Relaxed structures: Al0.0625Ga0.9375As0.5Sb0.5/In0.25Al0.5625Ga0.1875As0.4375Sb0.5625 on InP(001)

Each layer is strained to the substrate's lattice, and an alloy is one quasirandom cell.

Bulk In0.25Al0.5625Ga0.1875As0.4375Sb0.5625, strained in its (001) plane (9 Al, 7 As, 3 Ga, 4 In and 9 Sb atoms), relaxed in r2SCAN+rVV10:
32
Lattice="8.3226 0 0 0 8.3226 0 0 0 12.3452" pbc="T T T"
In 0.007 4.157 0.56
Al 4.145 4.297 0.648
Al 8.227 8.314 0.638
Al 4.251 8.22 0.74
As 6.272 0.03 2.117
Sb 2.046 8.287 2.223
Sb 6.181 4.105 2.252
Sb 2.125 4.22 2.355
Al 6.236 1.916 3.675
Al 2.099 2.041 3.839
In 6.32 6.361 3.81
Ga 1.968 6.308 3.952
Sb 8.27 1.985 5.349
Sb 4.229 1.958 5.37
As 0.021 6.357 5.44
Sb 4.11 6.33 5.456
In 8.238 4.25 6.968
Ga 8.257 8.25 6.987
Al 4.289 0.004 7.107
In 4.262 4.126 7.094
Sb 2.072 8.315 8.519
As 6.292 8.289 8.533
Sb 2.043 4.183 8.73
As 6.296 4.186 8.725
Al 6.324 2.037 9.955
Al 6.252 6.281 10.047
Al 1.953 2.011 10.16
Ga 2.093 6.326 10.211
As 8.249 1.944 11.486
As 4.216 6.294 11.542
As 8.283 6.364 11.48
Sb 4.183 2.06 11.557

A superlattice of the two layers (16 Al, 19 As, 26 Ga, 6 In and 29 Sb atoms), relaxed in r2SCAN:
96
Lattice="8.3226 0 0 0 8.3226 0 0 0 36.1411" pbc="T T T"
Ga 4.175 4.13 0.635
Ga 8.319 4.184 0.604
Al 8.249 8.273 0.714
Ga 4.221 0.005 0.806
As 6.251 0.009 2.168
Sb 2.088 4.119 2.185
Sb 6.246 4.159 2.187
Sb 2.068 0.024 2.26
Ga 6.241 6.36 3.613
Ga 6.192 1.97 3.667
Ga 2.084 6.214 3.725
Ga 2.162 2.089 3.829
As 4.221 2.04 5.169
Sb 8.29 2.053 5.24
Sb 4.199 6.261 5.214
Sb 8.287 6.271 5.224
Ga 4.275 4.038 6.601
Ga 4.173 0.105 6.703
Ga 8.194 4.164 6.733
Ga 0 0 6.827
As 2.12 0.041 8.119
As 6.21 0.029 8.121
Sb 2.111 4.14 8.1
As 6.194 4.127 8.122
Ga 6.146 6.24 9.424
Ga 6.23 2.078 9.517
Ga 2.191 6.353 9.517
Ga 2.084 1.99 9.602
As 8.287 2.044 10.915
As 4.187 2.062 10.908
As 4.202 6.273 10.906
Sb 8.296 6.265 10.937
Ga 4.156 4.166 12.219
Ga 4.271 0.009 12.288
Ga 0.005 4.037 12.333
Al 8.18 0.127 12.435
Sb 2.131 0.037 13.775
As 6.168 0.063 13.845
Sb 6.199 4.139 13.823
Sb 2.122 4.13 13.853
Ga 6.207 6.352 15.22
Ga 2.094 6.286 15.316
Ga 2.242 2.038 15.415
Ga 6.095 2.014 15.364
Sb 0.001 1.975 16.752
Sb 8.284 6.37 16.783
As 4.17 2.055 16.932
Sb 4.181 6.271 16.87
Al 4.14 4.081 18.341
Al 4.221 0.086 18.418
In 0.029 4.156 18.379
Al 8.241 0.033 18.478
As 6.222 0.089 19.837
Sb 2.078 0.008 19.984
Sb 6.154 4.074 19.978
Sb 2.167 4.192 20.107
Al 6.234 1.927 21.432
In 6.264 6.372 21.478
Al 2.09 2.052 21.615
Ga 2.015 6.309 21.657
Sb 4.229 1.957 23.108
Sb 8.26 1.986 23.087
As 0.009 6.358 23.073
Sb 4.117 6.329 23.187
In 8.237 4.278 24.645
Ga 8.251 8.222 24.662
Al 4.292 0.002 24.818
In 4.267 4.122 24.807
Sb 2.062 8.309 26.186
As 6.3 8.28 26.209
Sb 2.035 4.188 26.408
As 6.308 4.188 26.405
Al 6.328 2.032 27.61
Al 6.253 6.281 27.707
Al 1.946 2.006 27.816
Ga 2.087 6.332 27.873
As 8.244 1.933 29.129
As 8.277 6.364 29.124
Sb 4.185 2.048 29.197
As 4.218 6.302 29.173
In 0.005 4.151 30.52
Al 4.148 4.304 30.594
Al 8.215 8.308 30.613
Al 4.264 8.208 30.724
As 6.279 0.013 32.108
Sb 6.175 4.112 32.191
Sb 2.04 8.27 32.162
Sb 2.132 4.227 32.278
Al 6.228 1.934 33.609
Al 2.103 2.043 33.722
In 6.361 6.331 33.789
Ga 1.961 6.298 33.882
Sb 8.29 2.037 35.231
Sb 4.203 2.002 35.276
As 0.062 6.268 35.431
Sb 4.102 6.291 35.362
